Relaxed crystal structures

CaAg2GeSe4 (I222), relaxed in r2SCAN+rVV10:
{"group": "I222", "cell": {"a": 7.121, "b": 7.367, "c": 7.431}, "sites": [["Ag", "4g", 0, 0.2997, 0], ["Ca", "2b", 0.5, 0, 0], ["Ge", "2c", 0, 0, 0.5], ["Se", "8k", 0.191, 0.1847, 0.3157]]}

SrAu2GeS4 (I222), relaxed in r2SCAN+rVV10:
{"group": "I222", "cell": {"a": 6.351, "b": 7.498, "c": 7.934}, "sites": [["Sr", "2a", 0, 0, 0], ["Au", "4h", 0.5, 0.3054, 0], ["Ge", "2d", 0, 0.5, 0], ["S", "8k", 0.1982, 0.3243, 0.1648]]}
